Relaxed structures: Pm-3m TmAu(100) on P42/mnm SnO2(100)

6 cells of TmAu(100) on 5 of SnO2(100), with [012] along [012]; the film is strained by +2.1% and +0.9% in the plane and −1.7% along its normal. The learned potential PET-MAD placed the film on the substrate, for up to three pairs of terminations. DFT then relaxed up to 6 Å on each side of the interface, with the rest of the substrate held and the rest of the film rigid, and the same atoms of each slab alone.

The interface (24 Au, 80 O, 40 Sn and 24 Tm atoms), relaxed in r2SCAN+rVV10:
168
Lattice="-6.4097 4.7519 0 -3.2048 -9.5039 0 0 0 48" pbc="T T F"
O -3.206 -7.779 7.264
O -6.411 -3.027 7.264
O -3.206 -3.027 7.264
O -6.41 1.725 7.264
O -3.206 1.725 7.264
Sn -4.808 -7.183 8.298
Sn -8.013 -2.431 8.298
Sn -4.808 -2.431 8.298
Sn -1.603 -2.431 8.298
Sn -4.808 2.321 8.298
O -6.41 -6.079 9.158
O -3.205 -6.079 9.158
O -6.41 -1.327 9.158
O -3.205 -1.327 9.158
O -6.41 3.425 9.158
O -8.013 -3.779 9.815
O -4.809 -3.779 9.815
O -1.604 -3.779 9.815
O -4.809 0.973 9.815
O -1.604 0.973 9.815
Sn -3.206 -9.499 10.7
Sn -6.411 -4.747 10.7
Sn -3.206 -4.747 10.7
Sn -6.411 0.005 10.7
Sn -3.206 0.005 10.7
O -8.013 -5.681 11.608
O -4.809 -5.681 11.608
O -8.013 -0.93 11.608
O -4.809 -0.93 11.608
O -1.604 -0.93 11.608
O -3.205 -8.053 12.159
O -6.41 -3.301 12.159
O -3.205 -3.301 12.159
O -6.41 1.451 12.159
O -3.205 1.451 12.159
Sn -4.807 -7.128 13.072
Sn -8.012 -2.376 13.072
Sn -4.807 -2.376 13.072
Sn -1.602 -2.376 13.072
Sn -4.807 2.376 13.072
O -6.41 -6.204 13.995
O -3.205 -6.204 13.995
O -6.41 -1.452 13.995
O -3.205 -1.452 13.995
O -6.41 3.3 13.995
O -8.012 -3.828 14.524
O -4.807 -3.828 14.524
O -1.602 -3.828 14.524
O -4.807 0.923 14.524
O -1.602 0.924 14.524
Sn -6.41 -4.752 15.448
Sn -3.205 -4.752 15.448
Sn -6.41 0 15.448
Sn -3.205 0 15.448
Sn 0 0 15.448
O -8.012 -5.676 16.372
O -4.807 -5.676 16.372
O -8.012 -0.924 16.372
O -4.807 -0.923 16.372
O -1.602 -0.923 16.372
O -3.205 -8.052 16.9
O -6.41 -3.299 16.9
O -3.205 -3.3 16.9
O -6.41 1.452 16.9
O -3.205 1.452 16.9
Sn -4.807 -7.128 17.824
Sn -8.012 -2.376 17.824
Sn -4.807 -2.376 17.824
Sn -1.602 -2.376 17.824
Sn -4.807 2.376 17.824
O -6.41 -6.204 18.747
O -3.205 -6.204 18.747
O -6.41 -1.452 18.747
O -3.205 -1.452 18.747
O -6.41 3.3 18.747
O -8.012 -3.828 19.276
O -4.807 -3.828 19.276
O -1.602 -3.828 19.276
O -4.807 0.923 19.276
O -1.602 0.924 19.276
Sn -6.41 -4.752 20.2
Sn -3.205 -4.752 20.2
Sn -6.41 0 20.2
Sn -3.205 0 20.2
Sn 0 0 20.2
O -8.012 -5.661 21.145
O -1.601 -0.917 21.145
O -4.805 -5.657 21.151
O -8.013 -0.907 21.162
O -4.808 -0.915 21.151
O -3.204 -8.054 21.688
O -6.408 -3.302 21.673
O -3.207 -3.323 21.684
O -6.404 1.438 21.677
O -3.206 1.442 21.672
Sn -4.812 -7.111 22.569
Sn -8.007 -2.373 22.587
Sn -4.811 -2.383 22.576
Sn -1.601 -2.39 22.562
Sn -4.802 2.382 22.567
O -6.412 -6.22 23.543
O -3.203 -1.47 23.523
O -6.416 3.281 23.529
O -3.204 -6.229 23.592
O -6.405 -1.466 23.568
O -7.978 -3.842 24.047
O -1.622 0.955 24.047
O -4.801 -3.79 24.108
O -1.596 -3.799 24.099
O -4.825 0.969 24.094
Sn -3.207 -9.476 24.933
Sn -3.213 0.013 24.947
Sn -3.201 -4.728 25.019
Sn -6.414 0.008 25.032
Sn -6.401 -4.75 25.05
O -7.852 -2.834 27.124
O -1.711 -2.405 27.553
O -4.394 -2.149 27.648
O -1.752 1.195 27.713
O -4.954 3.418 27.673
Tm -9.205 -4.062 27.968
Tm -2.869 -0.646 28.059
Tm -6.394 -1.957 28.213
Tm -6.146 -6.581 28.268
Tm -3.229 -3.778 28.267
Tm -6.285 2.009 28.469
Au -3.825 -6.561 30.206
Au -5.637 -4.022 30.151
Au -7.343 -0.228 30.281
Au -4.123 1.074 30.294
Au -2.257 -2.099 30.602
Au -5.64 4.157 30.576
Tm -7.922 -2.844 31.704
Tm -4.826 -1.363 31.716
Tm -1.587 0.422 31.74
Tm -6.356 -6.101 31.907
Tm -3.243 -4.462 31.937
Tm -6.348 1.815 32.049
Au -3.97 -6.857 33.619
Au -8.778 -5.273 33.619
Au -5.573 -3.689 33.619
Au -2.368 -2.105 33.619
Au -7.175 -0.521 33.619
Au -3.97 1.063 33.619
Tm -6.374 -6.065 35.345
Tm -3.169 -4.481 35.345
Tm -7.976 -2.897 35.345
Tm -4.772 -1.313 35.345
Tm -1.567 0.271 35.345
Tm -6.374 1.855 35.345
Au -3.972 -6.854 37.105
Au -8.779 -5.27 37.105
Au -5.574 -3.686 37.105
Au -2.369 -2.102 37.105
Au -7.177 -0.518 37.105
Au -3.972 1.066 37.105
Tm -6.38 -6.071 38.947
Tm -3.175 -4.487 38.947
Tm -7.983 -2.902 38.947
Tm -4.778 -1.319 38.947
Tm -1.573 0.266 38.947
Tm -6.38 1.849 38.947
Au -3.979 -6.86 40.504
Au -8.786 -5.276 40.504
Au -5.582 -3.692 40.504
Au -2.377 -2.108 40.504
Au -7.184 -0.524 40.504
Au -3.979 1.06 40.504

The strained slab of Pm-3m TmAu(100) alone (24 Au and 24 Tm atoms), relaxed in r2SCAN+rVV10:
48
Lattice="-6.4097 4.7519 0 -3.2048 -9.5039 0 0 0 25.6" pbc="T T F"
Tm -6.373 -6.055 6.981
Tm -3.168 -4.471 6.981
Tm -7.976 -2.887 6.981
Tm -4.771 -1.303 6.981
Tm -1.566 0.281 6.981
Tm -6.373 1.865 6.981
Au -3.97 -6.846 8.416
Au -8.777 -5.263 8.416
Au -5.572 -3.679 8.416
Au -2.367 -2.095 8.416
Au -7.174 -0.51 8.416
Au -3.97 1.073 8.416
Tm -6.373 -6.055 10.32
Tm -3.168 -4.471 10.32
Tm -7.975 -2.887 10.32
Tm -4.77 -1.303 10.32
Tm -1.565 0.281 10.32
Tm -6.373 1.865 10.32
Au -3.969 -6.847 12.01
Au -8.776 -5.263 12.01
Au -5.572 -3.679 12.01
Au -2.367 -2.095 12.01
Au -7.174 -0.511 12.01
Au -3.969 1.073 12.01
Tm -6.373 -6.055 13.735
Tm -3.168 -4.471 13.735
Tm -7.975 -2.887 13.735
Tm -4.77 -1.303 13.735
Tm -1.565 0.281 13.735
Tm -6.373 1.865 13.735
Au -3.971 -6.845 15.496
Au -8.778 -5.261 15.496
Au -5.573 -3.676 15.496
Au -2.368 -2.092 15.496
Au -7.176 -0.509 15.496
Au -3.971 1.076 15.496
Tm -6.379 -6.061 17.337
Tm -3.174 -4.477 17.337
Tm -7.982 -2.893 17.337
Tm -4.777 -1.309 17.337
Tm -1.572 0.275 17.337
Tm -6.379 1.859 17.337
Au -3.978 -6.85 18.894
Au -8.785 -5.266 18.894
Au -5.58 -3.682 18.894
Au -2.375 -2.098 18.894
Au -7.183 -0.514 18.894
Au -3.978 1.07 18.894
